Relaxed structures from a DFT study of these cases:
- a regular As-As bond with added F near the interface of Al2O3 on As-terminated In0.5Ga0.5As(001)
- a regular As-As bond near the interface of Al2O3 on As-terminated In0.5Ga0.5As(001)

They can include metastable forms and reference structures, such as a clean host or a free molecule. Learned potentials proposed many of the starting structures, and made any amorphous part.

A periodic cell (Al58As56FGa24H4In24O81, charge +2, net moment 1 μB), relaxed in r2SCAN:
248
Lattice="11.849 0 0 0 11.7451 0 -0.5169 -0.4714 31.2563" pbc="T T T"
As 0.909 0.722 0.232
As 4.136 4.712 0.201
As 7.978 2.099 0.253
As 8.142 7.705 0.281
As 10.629 4.829 0.404
H 5.222 5.754 0.42
As 0.648 6.495 0.467
As 9.586 9.696 0.647
As 3.972 9.902 0.645
In 11.791 2.763 1.556
In 5.739 2.961 1.645
Ga 8.53 0.02 1.732
In 5.965 8.62 1.69
Ga 2.603 11.648 1.732
Ga 2.575 5.679 1.858
Ga 9.022 5.926 1.89
In 11.666 8.591 1.863
As 4.14 1.38 3.06
As 10.08 1.399 3.104
As 7.383 4.423 3.099
As 4.108 7.225 3.11
As 1.403 4.114 3.301
As 1.399 10.11 3.256
As 7.309 10.209 3.27
As 10.147 7.292 3.53
Ga 8.682 2.842 4.567
In 5.707 5.755 4.626
In 11.595 11.625 4.628
Ga 2.853 2.768 4.695
Ga 2.793 8.666 4.673
In 5.65 11.671 4.656
In 11.718 5.645 4.78
Ga 8.689 8.769 4.792
As 1.427 1.29 6.096
As 7.318 1.38 6.07
As 10.012 4.23 6.148
As 4.178 4.258 6.141
As 7.279 7.236 6.123
As 4.102 10.166 6.134
As 1.453 7.196 6.154
As 10.077 10.196 6.205
Ga 8.669 -0.078 7.564
In 5.754 2.792 7.623
In 11.67 2.761 7.555
Ga 2.795 5.723 7.584
Ga 8.652 5.752 7.57
In 5.693 8.69 7.592
In 11.67 8.654 7.62
Ga 2.737 11.597 7.623
As 10.056 1.322 9.032
As 1.397 4.267 9.005
As 4.139 7.178 9.045
As 7.296 10.185 9.009
As 4.13 1.32 9.077
As 7.311 4.306 9.08
As 10.01 7.204 9.061
As 1.407 10.115 9.11
Ga 8.725 2.824 10.449
In 11.621 -0.151 10.526
Ga 2.756 2.831 10.484
In 11.601 5.673 10.48
Ga 2.793 8.607 10.522
Ga 8.587 8.692 10.476
In 5.715 11.568 10.547
In 5.693 5.75 10.574
As 1.363 1.389 11.919
As 7.32 1.404 11.936
As 1.369 7.126 11.911
As 10.055 4.185 11.997
As 4.1 4.254 12.025
As 7.281 7.24 12.027
As 4.19 10.026 12.002
As 9.965 10.116 11.991
Ga 2.765 -0.141 13.222
Ga 8.95 0.194 13.258
In 11.605 8.571 13.338
Ga 8.635 5.668 13.364
In -0.205 2.747 13.54
In 5.782 2.854 13.495
Ga 2.636 5.665 13.456
In 5.667 8.551 13.658
As 1.228 10.273 14.562
As 4.217 1.17 14.679
As 10.122 6.977 14.771
As 7.285 4.399 14.99
As 3.865 7.155 14.961
As 10.034 1.329 15.144
As 1.388 4.16 15.054
As 7.044 9.619 15.69
Ga 2.623 9.002 16.065
Ga 2.901 2.538 16.208
Ga 8.594 2.947 16.504
In -0.248 5.654 16.492
In 5.467 5.718 16.471
Ga 9.124 8.365 16.473
In -0.251 11.338 16.452
In 5.447 -0.195 16.568
As 6.915 7.754 17.371
As 0.807 7.88 17.42
As 1.889 0.672 17.615
H 8.366 0.318 17.732
As 4.561 3.545 17.654
As 7.262 1.357 17.806
As 3.408 10.506 17.827
As 10.769 9.354 18.012
As 9.995 4.46 18.221
H 1.347 7.675 18.819
Al 3.053 3.947 19.409
O 9.597 -0.268 19.728
O 1.437 4.643 19.734
O 6.871 5.908 19.706
O 0.013 1.935 19.896
Al -0.132 3.727 19.858
Al 8.628 5.714 19.924
Al 6.932 7.865 19.9
Al 1.595 1.03 20.03
F 4.318 9.276 20.147
O 6.929 9.632 20.058
O 4.496 0.289 20.3
Al 7.433 1.707 20.268
O 2.794 2.418 20.418
O 8.78 7.481 20.365
Al 10.404 1.033 20.477
O 9.125 2.315 20.508
O 3.86 5.149 20.526
Al 8.29 10.677 20.51
O 6.034 2.747 20.729
Al 5.487 10.661 20.653
Al 4.462 1.872 20.833
Al 5.518 5.736 20.859
O 7.096 0.138 20.994
Al 2.165 5.827 21.035
O 1.154 -0.141 21.215
O 5.624 7.465 21.182
O 2.664 7.488 21.404
O 8.748 4.96 21.55
O 11.166 3.849 21.573
O 0.406 6.386 21.577
Al 9.855 8.24 21.636
Al 4.199 8.424 21.839
O -0.295 8.889 21.824
O 9.111 9.853 21.86
Al 9.339 3.322 21.992
O 4.888 10.084 22.236
O 10.531 0.747 22.255
Al 0.665 10.403 22.338
O 6.269 5.091 22.368
Al 1.122 7.858 22.36
O 4.338 2.642 22.515
Al 6.149 3.307 22.475
O 1.988 4.746 22.497
O 7.789 2.553 22.629
Al 0.185 5.001 22.612
Al 7.926 5.893 22.884
Al 2.722 3.254 22.951
O 9.286 7.159 22.964
O 1.952 9.42 23.009
Al 9.736 10.803 23.212
Al 11.409 1.837 23.351
O 1.258 2.393 23.385
O 10.104 3.008 23.658
O 4.119 7.768 23.656
Al 4.875 11.015 23.697
O 5.932 0.8 23.792
O 11.423 10.729 23.797
O 8.534 0.021 24.045
Al 7.536 1.471 24.005
O 1.253 7.318 24.071
O 3.582 0.531 24.202
O 7.092 7.032 24.223
O 6.085 3.208 24.316
O -0.387 5.176 24.311
O 8.327 4.855 24.354
Al 4.671 1.954 24.499
Al 2.637 8.585 24.524
O 9.082 9.426 24.533
O 6.203 10.072 24.501
Al 8.805 7.703 24.605
O 3.241 3.31 24.702
Al 5.385 7.228 24.737
Al 9.964 4.307 24.884
O 3.801 9.973 24.921
O -0.098 1.389 25.057
Al 6.682 4.687 25.088
Al 7.794 10.469 25.061
Al 1.485 2.344 25.293
O 5.108 5.524 25.275
Al 0.817 6.129 25.303
Al -0.148 -0.325 25.395
Al 3.04 -0.308 25.72
O 7.942 1.688 25.795
Al 3.632 4.644 25.85
O 2.456 5.88 25.95
O 1.354 10.739 25.948
O 9.567 6.965 25.956
Al 5.364 9.856 26.067
O 2.462 1.283 26.347
O 4.973 1.981 26.31
O 0.957 3.638 26.301
O 5.364 8.088 26.316
O 2.243 8.423 26.315
O 9.881 3.47 26.436
O 10.304 -0.015 26.496
Al 9.591 1.662 26.566
Al 6.604 2.353 26.75
O 6.837 4.12 26.736
O 7.178 10.265 26.694
O 0.3 6.703 26.916
O 4.449 11.124 26.941
Al 10.587 7.543 27.236
O 11.16 9.234 27.283
Al 1.147 9.532 27.331
O 3.528 3.856 27.479
Al 2.164 6.965 27.463
Al 3.53 2.038 27.566
Al 1.116 3.639 28.023
Al 5.242 7.597 28.032
Al 10.643 10.807 28.015
O 3.858 6.517 28.243
O 9.423 1.924 28.347
Al 9.716 3.705 28.274
Al 6.781 4.839 28.341
O 6.94 2.035 28.422
O 6.625 6.573 28.432
O 8.43 8.465 28.446
Al 7.722 10.021 28.353
O 0.486 11.111 28.401
O 1.881 2.129 28.674
O 11.363 4.098 28.716
O 1.7 5.295 28.713
O 1.797 8.428 28.684
Al 4.79 11.252 28.692
O 8.486 4.896 28.766
O 10.347 6.747 28.83
O 4.736 9.124 28.798
O 9.091 11.114 28.795
O 4.48 1.349 28.945
Al 3.64 4.89 28.983
Al 8.457 6.834 29.086
O 6.572 11.186 29.088
Al 8.055 0.831 29.203
O 5.453 4.104 29.232
O 3.004 11.033 29.22
Al -0.065 5.744 29.306
Al 1.569 0.451 29.359
Al 3.094 9.263 29.543
Al 5.717 2.366 29.695
H 9.488 9.403 30.472

A periodic cell (Al58As56FGa24H4In24O81, charge -1), relaxed in r2SCAN:
248
Lattice="11.849 0 0 0 11.7451 0 -0.5169 -0.4714 31.2563" pbc="T T T"
As 0.945 0.751 0.218
As 7.946 2.098 0.217
As 4.145 4.707 0.187
As 8.115 7.732 0.252
As 10.644 4.823 0.39
H 5.251 5.729 0.396
As 0.667 6.491 0.489
As 3.48 9.362 0.623
As 9.597 9.695 0.637
In 11.8 2.753 1.568
In 5.793 8.712 1.56
Ga 2.652 11.468 1.604
Ga 8.52 0.005 1.733
In 5.722 2.935 1.674
Ga 2.624 5.702 1.892
Ga 9.002 5.928 1.854
In 11.686 8.597 1.886
As 4.108 1.298 3.013
As 10.078 1.377 3.107
As 7.383 4.407 3.113
As 4.18 7.178 3.178
As 7.254 10.17 3.207
As 1.419 4.108 3.298
As 1.391 10.124 3.299
As 10.131 7.27 3.515
Ga 8.682 2.816 4.581
In 5.651 11.65 4.648
Ga 2.843 2.71 4.681
In 5.705 5.704 4.697
Ga 2.799 8.625 4.676
In 11.578 11.603 4.673
In 11.714 5.628 4.785
Ga 8.644 8.736 4.772
As 1.413 1.277 6.129
As 7.317 1.346 6.086
As 4.119 10.132 6.145
As 4.163 4.184 6.172
As 10.018 4.206 6.163
As 1.449 7.169 6.173
As 7.276 7.213 6.167
As 10.031 10.162 6.21
Ga 8.657 -0.111 7.616
In 11.665 2.752 7.616
Ga 2.783 5.679 7.615
Ga 8.662 5.726 7.607
In 11.654 8.632 7.631
Ga 2.748 11.562 7.631
In 5.756 2.748 7.662
In 5.702 8.68 7.662
As 4.132 1.272 9.103
As 10.047 1.304 9.081
As 1.398 4.245 9.08
As 7.319 4.27 9.105
As 4.116 7.151 9.083
As 10.029 7.169 9.089
As 1.395 10.103 9.107
As 7.319 10.158 9.098
Ga 2.769 2.771 10.541
Ga 8.708 2.795 10.538
In 5.687 5.708 10.598
In 11.608 5.673 10.569
Ga 2.745 8.589 10.562
Ga 8.67 8.665 10.566
In 5.734 11.583 10.628
In 11.631 11.573 10.57
As 1.368 1.351 11.991
As 7.348 1.382 12.029
As 1.341 7.142 12.025
As 7.287 7.191 12.029
As 4.159 10.014 12.005
As 10.054 10.107 12.045
As 4.114 4.203 12.065
As 10.058 4.177 12.068
Ga 2.766 -0.191 13.315
Ga 8.639 5.676 13.445
Ga 8.731 -0.078 13.475
Ga 2.655 5.629 13.495
In -0.174 2.755 13.623
In 5.789 2.821 13.592
In 5.725 8.604 13.627
In 11.615 8.6 13.551
As 4.106 1.227 14.79
As 1.392 10.216 14.819
As 3.991 7.059 14.95
As 9.927 7.1 14.929
As 7.383 10.238 14.902
As 10.118 1.251 15.108
As 1.359 4.241 15.149
As 7.331 4.363 15.107
Ga 2.784 8.796 16.268
In 5.572 -0.242 16.37
Ga 2.752 2.518 16.408
Ga 8.713 8.73 16.387
Ga 8.744 2.814 16.477
In 5.547 5.717 16.627
In 11.411 5.665 16.562
In -0.111 11.466 16.64
As 0.688 7.894 17.494
As 6.475 8.021 17.561
H 8.372 0.223 17.748
As 2.098 0.582 17.786
As 7.295 1.292 17.763
As 4.549 3.483 17.76
As 10.614 9.436 17.944
As 4.553 9.6 17.856
As 10.039 4.181 18.227
F 8.898 6.729 18.318
H 1.065 7.671 18.947
Al 3.005 3.968 19.431
O 1.401 4.66 19.742
O 9.589 -0.276 19.767
Al -0.12 3.655 19.845
Al 8.609 5.816 19.766
O 6.816 5.916 19.795
Al 6.873 7.871 19.954
Al 1.624 1.01 20.113
O 0.041 1.881 20.052
Al 7.477 1.744 20.181
O 6.887 9.659 20.191
O 4.497 0.393 20.306
Al 10.407 1.01 20.512
O 9.153 2.296 20.522
O 3.807 5.181 20.553
Al 8.299 10.669 20.553
Al 5.601 10.865 20.632
Al 4.52 2.016 20.72
O 2.745 2.518 20.676
O 6.125 2.821 20.682
O 8.586 7.523 20.659
Al 5.46 5.775 20.874
O 7.111 0.193 20.981
Al 2.114 5.86 21.024
O 5.41 7.54 21.107
O 1.224 -0.163 21.321
O 2.609 7.537 21.409
O 8.764 4.998 21.479
O 11.166 3.855 21.562
O 0.374 6.405 21.584
Al 9.807 8.271 21.741
Al 9.341 3.377 21.95
O -0.327 8.908 21.89
O 9.101 9.902 21.933
Al 4.106 8.352 22.011
O 4.705 10.073 22.016
O 10.532 0.699 22.292
Al 6.204 3.364 22.433
O 6.263 5.161 22.39
Al 1.06 7.848 22.41
Al 0.659 10.398 22.405
O 4.44 2.688 22.476
O 1.978 4.774 22.481
O 7.811 2.581 22.621
Al 0.177 5 22.6
Al 2.719 3.205 22.675
Al 7.99 5.95 22.807
O 9.391 7.142 23.071
O 1.933 9.383 23.059
Al 9.763 10.884 23.235
Al 11.424 1.866 23.306
O 1.261 2.421 23.284
O 10.101 3.006 23.626
Al 4.797 11.004 23.575
O 5.905 0.768 23.744
O 4.101 7.744 23.717
O 11.429 10.733 23.86
O 8.485 0.035 24.026
Al 7.493 1.501 23.987
O 3.547 0.546 24.105
O 1.242 7.271 24.103
O 7.11 7.077 24.206
O 6.134 3.184 24.292
O 8.342 4.885 24.308
O -0.397 5.161 24.295
Al 4.652 1.98 24.401
O 6.135 10.023 24.36
O 3.233 3.33 24.585
Al 2.589 8.561 24.567
O 9.061 9.431 24.566
Al 8.821 7.703 24.658
Al 9.957 4.299 24.847
Al 5.415 7.219 24.756
O 3.766 9.994 24.85
O -0.032 1.449 25.008
Al 6.709 4.689 25.033
Al 7.72 10.449 24.954
Al 1.544 2.437 25.172
O 5.132 5.513 25.233
Al 0.846 6.018 25.326
Al -0.109 -0.24 25.409
Al 3.028 -0.262 25.657
O 7.918 1.701 25.782
Al 3.635 4.639 25.776
O 2.521 5.932 25.942
O 9.547 6.96 26.02
Al 5.317 9.876 25.981
O 1.371 10.782 25.956
O 4.951 2.013 26.237
O 1.006 3.76 26.196
O 2.462 1.347 26.258
O 5.337 8.114 26.299
O 2.239 8.465 26.323
O 9.88 3.479 26.412
O 10.335 0.06 26.483
Al 9.545 1.69 26.572
O 7.103 10.282 26.593
Al 6.573 2.385 26.713
O 6.848 4.148 26.697
O 0.322 6.696 26.901
O 4.421 11.152 26.867
Al 10.626 7.549 27.238
O 11.162 9.255 27.268
Al 1.151 9.58 27.343
O 3.521 3.883 27.43
Al 3.518 2.065 27.506
Al 2.169 7.005 27.463
Al 1.127 3.692 27.946
Al 5.228 7.646 28.032
Al 10.628 10.832 27.985
O 9.391 1.965 28.344
Al 9.71 3.739 28.259
Al 6.779 4.876 28.301
O 3.856 6.558 28.25
Al 7.685 10.055 28.258
O 6.908 2.068 28.387
O 6.612 6.609 28.4
O 8.393 8.507 28.409
O 0.467 11.144 28.381
O 1.852 2.156 28.589
O 11.37 4.133 28.648
Al 4.758 11.258 28.629
O 8.484 4.939 28.732
O 1.708 5.312 28.696
O 1.789 8.465 28.661
O 9.052 11.148 28.708
O 10.363 6.787 28.841
O 4.721 9.188 28.764
O 4.46 1.375 28.882
Al 3.64 4.915 28.956
O 6.548 11.22 29.002
Al 8.453 6.883 29.077
Al 8.01 0.852 29.174
O 5.444 4.136 29.182
O 2.986 11.065 29.175
Al 1.559 0.486 29.335
Al -0.064 5.752 29.332
Al 3.08 9.299 29.574
Al 5.685 2.392 29.668
H 9.509 9.427 30.466

A periodic cell (Al58As56FGa24H4In24O81, charge +1), relaxed in r2SCAN:
248
Lattice="11.849 0 0 0 11.7451 0 -0.5169 -0.4714 31.2563" pbc="T T T"
As 0.91 0.716 0.221
As 4.15 4.719 0.222
As 7.982 2.082 0.256
As 8.112 7.73 0.256
As 10.621 4.819 0.399
H 5.251 5.742 0.451
As 0.646 6.481 0.488
As 9.587 9.691 0.647
As 3.47 9.371 0.677
In 5.807 8.729 1.544
In 11.78 2.74 1.555
Ga 2.621 11.482 1.637
Ga 8.512 0.001 1.737
In 5.715 2.929 1.657
Ga 2.592 5.705 1.887
Ga 8.987 5.923 1.859
In 11.677 8.592 1.87
As 4.085 1.315 2.998
As 10.056 1.387 3.105
As 7.357 4.412 3.095
As 4.137 7.208 3.152
As 7.235 10.178 3.212
As 1.386 4.107 3.284
As 1.349 10.13 3.297
As 10.11 7.281 3.504
Ga 8.651 2.83 4.559
In 5.61 11.659 4.62
Ga 2.816 2.72 4.655
In 5.683 5.721 4.652
Ga 2.759 8.641 4.659
In 11.54 11.614 4.655
In 11.683 5.631 4.757
Ga 8.622 8.741 4.752
As 7.271 1.366 6.046
As 1.379 1.292 6.095
As 4.126 4.219 6.123
As 9.973 4.229 6.139
As 1.401 7.189 6.141
As 7.243 7.215 6.133
As 4.061 10.165 6.117
As 9.99 10.18 6.183
Ga 8.606 -0.09 7.559
In 5.719 2.781 7.606
In 11.627 2.765 7.557
Ga 2.747 5.707 7.556
Ga 8.619 5.736 7.586
In 5.655 8.698 7.578
In 11.606 8.652 7.588
Ga 2.694 11.593 7.608
As 9.994 1.327 9.015
As 1.347 4.282 9.001
As 4.078 7.186 9.008
As 7.244 10.186 9.014
As 4.071 1.339 9.054
As 7.263 4.28 9.083
As 9.97 7.213 9.056
As 1.326 10.134 9.076
In 5.676 -0.127 10.528
In 11.551 -0.139 10.528
Ga 2.71 2.849 10.48
Ga 8.663 2.783 10.486
In 11.56 5.69 10.482
In 5.632 5.754 10.531
Ga 2.71 8.62 10.472
Ga 8.572 8.709 10.487
As 1.294 1.424 11.897
As 1.322 7.161 11.917
As 4.093 10.076 11.913
As 7.281 1.359 11.977
As 9.998 4.207 11.974
As 4.042 4.295 12.015
As 7.218 7.239 11.974
As 9.888 10.18 11.982
Ga 2.699 -0.109 13.192
Ga 8.572 5.687 13.338
In 11.512 8.607 13.297
In 5.735 2.868 13.444
Ga 8.602 -0.063 13.531
In 11.593 2.796 13.527
Ga 2.612 5.728 13.475
In 5.658 8.679 13.531
As 1.163 10.313 14.519
As 4.109 1.256 14.644
As 9.978 7.065 14.745
As 3.892 7.285 14.928
As 7.26 4.377 14.964
As 7.233 10.176 15.041
As 9.983 1.389 15.067
As 1.302 4.266 15.053
Ga 2.534 9.054 16.053
Ga 2.814 2.624 16.189
Ga 8.868 8.625 16.262
In 5.444 -0.144 16.431
In 5.485 5.751 16.412
In 11.53 11.445 16.375
Ga 8.617 2.944 16.502
In 11.441 5.732 16.482
As 6.927 7.669 17.407
As 0.648 7.979 17.366
As 1.837 0.727 17.583
As 4.521 3.608 17.606
H 8.349 0.291 17.703
As 7.256 1.344 17.788
As 10.59 9.479 17.846
As 3.391 10.592 17.751
As 9.928 4.463 18.226
H 1.106 7.806 18.799
Al 3.068 3.961 19.413
F 4.935 9.345 19.584
O 9.698 -0.252 19.746
Al -0.146 3.758 19.845
O 1.444 4.654 19.755
Al 6.302 8.076 19.76
O 0.05 1.965 19.931
O 6.901 6.229 19.932
Al 1.623 1.05 20.016
Al 8.689 5.902 19.962
Al 7.483 1.675 20.241
O 4.651 0.286 20.314
O 9.485 7.389 20.255
O 7.155 9.509 20.274
O 2.853 2.405 20.381
Al 10.451 1.059 20.512
O 9.154 2.311 20.53
O 3.866 5.141 20.556
Al 8.477 10.6 20.556
O 6.097 2.732 20.738
Al 5.696 10.691 20.657
Al 4.514 1.87 20.824
O 7.227 0.083 20.979
Al 5.485 5.809 20.966
Al 2.155 5.819 21.052
O 1.285 -0.122 21.241
O 5.289 7.527 21.21
O 2.633 7.488 21.425
O 8.71 4.976 21.547
O 11.163 3.879 21.567
Al 10.072 8.189 21.645
O 0.413 6.389 21.658
O -0.128 8.931 21.871
O 9.32 9.824 21.898
Al 9.348 3.363 21.986
Al 4.029 8.415 22.114
O 4.807 10.059 22.127
O 10.606 0.751 22.285
O 6.257 5.12 22.425
Al 1.156 7.836 22.431
Al 0.821 10.414 22.365
O 4.368 2.649 22.506
Al 6.189 3.319 22.472
O 2.008 4.75 22.521
Al 0.193 4.979 22.644
O 7.826 2.57 22.655
Al 7.963 5.917 22.901
Al 2.763 3.268 22.969
O 9.341 7.16 22.98
O 2.136 9.388 23.01
Al 9.859 10.804 23.238
Al 11.444 1.861 23.377
O 1.292 2.415 23.399
Al 4.885 10.997 23.639
O 10.143 3.04 23.661
O 5.965 0.778 23.757
O 4.111 7.716 23.798
O -0.295 10.743 23.82
O 8.585 0.007 24.007
Al 7.575 1.45 23.993
O 3.614 0.523 24.187
O 7.136 7.079 24.225
O 1.255 7.376 24.158
O 6.106 3.19 24.314
O -0.348 5.178 24.347
O 8.344 4.867 24.374
O 6.231 10.047 24.432
Al 4.71 1.942 24.493
Al 8.872 7.712 24.609
Al 2.656 8.585 24.634
O 9.163 9.434 24.564
O 3.285 3.32 24.714
Al 5.452 7.215 24.813
Al 9.986 4.324 24.907
O 3.854 9.977 24.917
Al 7.829 10.455 25.003
O -0.051 1.411 25.079
Al 6.714 4.644 25.107
Al 1.529 2.365 25.307
O 5.166 5.515 25.322
Al -0.07 -0.304 25.425
Al 0.843 6.126 25.353
Al 3.097 -0.302 25.73
O 7.976 1.667 25.787
Al 3.666 4.651 25.879
O 2.495 5.894 25.973
O 9.631 6.952 25.953
Al 5.417 9.873 26.043
O 1.424 10.727 25.96
O 2.506 1.29 26.344
O 5.009 1.96 26.305
O 1.008 3.66 26.318
O 9.909 3.468 26.449
O 5.417 8.114 26.356
O 2.307 8.433 26.386
O 10.36 -0.006 26.499
Al 9.621 1.66 26.579
O 7.21 10.287 26.64
Al 6.639 2.319 26.762
O 6.876 4.085 26.752
O 4.491 11.115 26.941
O 0.335 6.709 26.96
Al 10.61 7.554 27.261
O 11.203 9.24 27.296
Al 1.193 9.544 27.383
O 3.575 3.854 27.497
Al 2.193 6.968 27.522
Al 3.567 2.033 27.581
Al 1.153 3.647 28.045
Al 10.686 10.813 28.019
Al 5.265 7.617 28.075
Al 9.746 3.701 28.296
Al 6.81 4.834 28.348
O 3.895 6.517 28.268
Al 7.763 10.015 28.302
O 9.454 1.918 28.358
O 6.972 2.009 28.431
O 6.646 6.569 28.437
O 8.467 8.452 28.379
O 0.532 11.122 28.391
O 1.917 2.128 28.678
O -0.453 4.104 28.722
O 1.737 5.297 28.732
O 1.813 8.43 28.713
Al 4.816 11.211 28.703
O 8.515 4.899 28.763
O 10.37 6.754 28.85
O 4.754 9.141 28.84
O 9.122 11.105 28.774
O 4.517 1.332 28.945
Al 3.683 4.888 29.012
Al 8.48 6.842 29.099
O 6.612 11.157 29.062
Al 8.079 0.807 29.218
O 5.492 4.091 29.246
O 3.034 11.031 29.24
Al -0.04 5.752 29.327
Al 1.606 0.45 29.381
Al 3.106 9.262 29.619
Al 5.75 2.348 29.707
H 9.493 9.428 30.477

A periodic cell (Al58As56FGa24H4In24O81, charge +1), relaxed in HSE06:
248
Lattice="11.849 0 0 0 11.7451 0 -0.5169 -0.4714 31.2563" pbc="T T T"
As 0.909 0.719 0.216
As 4.16 4.737 0.208
As 7.987 2.114 0.265
As 8.11 7.737 0.281
As 10.633 4.814 0.403
H 5.259 5.763 0.436
As 0.641 6.479 0.502
As 3.449 9.317 0.615
As 9.583 9.687 0.663
In 5.777 8.721 1.537
In 11.798 2.74 1.55
Ga 2.64 11.446 1.575
Ga 8.515 0.008 1.737
In 5.708 2.929 1.652
Ga 2.611 5.715 1.887
Ga 8.991 5.918 1.858
In 11.677 8.59 1.87
As 4.097 1.293 2.981
As 10.08 1.378 3.104
As 7.362 4.395 3.095
As 4.173 7.19 3.169
As 7.233 10.17 3.194
As 1.403 4.106 3.28
As 1.377 10.115 3.275
As 10.128 7.27 3.504
Ga 8.669 2.819 4.55
Ga 2.834 2.704 4.641
Ga 2.779 8.627 4.647
In 11.573 11.593 4.635
In 5.629 11.653 4.611
In 5.691 5.697 4.657
Ga 8.633 8.738 4.734
In 11.703 5.625 4.751
As 1.402 1.268 6.093
As 7.292 1.35 6.053
As 4.153 4.184 6.137
As 10.004 4.215 6.136
As 1.427 7.17 6.146
As 7.264 7.204 6.122
As 4.091 10.149 6.114
As 10.027 10.159 6.176
Ga 8.643 -0.106 7.544
In 11.656 2.748 7.539
In 5.737 2.751 7.615
Ga 2.775 5.683 7.558
Ga 8.648 5.736 7.561
In 11.638 8.632 7.587
In 5.675 8.671 7.566
Ga 2.728 11.574 7.603
As 10.042 1.301 9.015
As 1.377 4.244 9.007
As 4.125 7.154 9.024
As 7.272 10.159 9.005
As 4.118 1.29 9.083
As 7.292 4.282 9.067
As 10.004 7.188 9.064
As 1.381 10.091 9.087
Ga 8.711 2.804 10.434
Ga 2.745 2.811 10.479
In 5.679 5.733 10.55
In 11.593 5.659 10.472
Ga 2.774 8.587 10.499
Ga 8.573 8.674 10.469
In 5.702 11.543 10.541
In 11.612 11.58 10.5
As 1.344 1.37 11.916
As 7.303 1.385 11.933
As 1.356 7.111 11.909
As 4.095 4.243 12.022
As 10.046 4.169 11.988
As 7.257 7.222 12.021
As 4.175 10.006 11.996
As 9.964 10.107 11.98
Ga 2.758 -0.152 13.216
Ga 8.955 0.191 13.245
Ga 8.621 5.653 13.35
In 11.6 8.566 13.326
In -0.211 2.742 13.529
In 5.775 2.844 13.485
Ga 2.629 5.654 13.454
In 5.644 8.531 13.646
As 1.224 10.259 14.56
As 4.206 1.171 14.68
As 10.107 6.977 14.754
As 7.275 4.387 14.989
As 3.856 7.145 14.969
As 10.034 1.33 15.14
As 1.368 4.158 15.054
As 6.999 9.6 15.695
Ga 2.617 9 16.074
Ga 2.889 2.541 16.212
Ga 9.104 8.37 16.449
In -0.248 11.343 16.431
Ga 8.592 2.944 16.508
In -0.267 5.665 16.478
In 5.463 5.711 16.463
In 5.433 -0.184 16.568
As 6.902 7.75 17.372
As 0.775 7.892 17.409
As 1.883 0.666 17.611
H 8.37 0.307 17.731
As 4.57 3.541 17.651
As 7.266 1.347 17.813
As 3.405 10.513 17.832
As 10.749 9.371 17.979
As 10.002 4.47 18.228
H 1.294 7.671 18.812
Al 3.069 3.958 19.412
O 9.611 -0.236 19.741
O 1.458 4.658 19.736
O 6.89 5.932 19.714
O 0.023 1.96 19.897
Al -0.115 3.75 19.87
Al 8.643 5.736 19.937
Al 6.946 7.885 19.904
Al 1.596 1.044 20.027
O 6.952 9.651 20.064
F 4.344 9.304 20.153
O 4.525 0.31 20.304
Al 7.451 1.72 20.277
O 2.81 2.421 20.401
O 8.795 7.503 20.37
Al 10.418 1.061 20.493
O 9.136 2.34 20.518
O 3.88 5.168 20.518
Al 8.309 10.7 20.514
O 6.054 2.757 20.736
Al 5.514 10.686 20.665
Al 4.478 1.891 20.833
Al 5.535 5.757 20.862
O 7.112 0.152 20.999
Al 2.188 5.845 21.035
O 1.138 -0.128 21.206
O 5.638 7.484 21.181
O 2.685 7.51 21.392
O 11.189 3.871 21.584
O 8.768 4.981 21.56
O 0.433 6.397 21.57
Al 9.854 8.263 21.648
Al 4.217 8.449 21.838
O -0.293 8.896 21.82
O 9.128 9.882 21.866
Al 9.355 3.342 22.006
O 4.905 10.11 22.242
O 10.55 0.789 22.266
Al 1.139 7.877 22.342
Al 0.652 10.419 22.334
O 6.287 5.107 22.364
O 4.351 2.675 22.506
Al 6.164 3.321 22.48
O 2.02 4.775 22.495
O 7.806 2.572 22.641
Al 0.217 5.021 22.622
Al 7.939 5.903 22.896
Al 2.75 3.291 22.968
O 9.27 7.189 22.97
O 1.952 9.444 22.986
Al 9.729 10.813 23.24
Al 11.436 1.878 23.348
O 1.278 2.446 23.381
O 4.133 7.799 23.649
O 10.126 3.039 23.667
Al 4.883 11.045 23.703
O 5.942 0.834 23.799
O 11.417 10.74 23.8
Al 7.542 1.503 24.026
O 1.273 7.336 24.042
O 8.535 0.047 24.063
O 3.6 0.565 24.204
O 7.09 7.028 24.244
O 6.102 3.237 24.318
O -0.368 5.206 24.315
O 8.345 4.876 24.364
Al 4.688 1.982 24.52
Al 2.644 8.617 24.502
O 9.063 9.447 24.526
O 6.202 10.106 24.51
Al 8.8 7.722 24.617
O 3.265 3.339 24.708
Al 5.379 7.246 24.747
Al 9.986 4.329 24.898
O 3.806 10.005 24.91
O -0.047 1.401 25.028
Al 6.689 4.724 25.092
Al 7.789 10.495 25.071
Al 1.509 2.365 25.296
O 5.104 5.543 25.273
Al 0.826 6.185 25.298
Al -0.134 -0.295 25.393
Al 3.056 -0.278 25.721
O 7.941 1.718 25.812
Al 3.63 4.671 25.869
O 2.454 5.905 25.949
O 1.37 10.772 25.929
O 9.582 7.009 25.96
Al 5.365 9.877 26.075
O 2.488 1.311 26.347
O 4.985 2.023 26.32
O 0.976 3.647 26.306
O 5.358 8.111 26.316
O 2.235 8.448 26.267
O 9.89 3.493 26.449
O 10.331 0.045 26.499
Al 9.577 1.698 26.6
O 6.844 4.163 26.74
O 7.182 10.268 26.697
Al 6.609 2.399 26.77
O 0.306 6.754 26.899
O 4.461 11.155 26.931
Al 10.593 7.582 27.252
O 11.165 9.278 27.269
Al 1.157 9.563 27.308
O 3.528 3.886 27.491
Al 2.167 7.015 27.452
Al 3.535 2.067 27.584
Al 1.135 3.668 28.027
Al 5.238 7.635 28.043
Al 10.667 10.85 28.016
O 3.859 6.547 28.232
Al 9.725 3.738 28.303
Al 6.788 4.887 28.347
O 9.423 1.96 28.368
O 6.952 2.072 28.434
O 6.627 6.619 28.437
O 8.467 8.49 28.443
Al 7.744 10.041 28.353
O 0.514 11.141 28.377
O 1.825 8.481 28.624
O 1.898 2.152 28.675
O -0.47 4.121 28.716
O 1.702 5.323 28.722
Al 4.802 11.269 28.689
O 8.493 4.938 28.764
O 10.372 6.771 28.839
O 4.751 9.175 28.785
O 9.105 11.147 28.778
O 4.503 1.378 28.941
Al 3.638 4.93 28.994
Al 8.474 6.872 29.119
O 6.593 11.212 29.077
Al 8.05 0.849 29.218
O 5.465 4.14 29.229
O 3.034 11.072 29.234
Al -0.056 5.756 29.343
Al 1.588 0.468 29.366
Al 3.101 9.299 29.569
Al 5.724 2.403 29.705
H 9.487 9.424 30.492
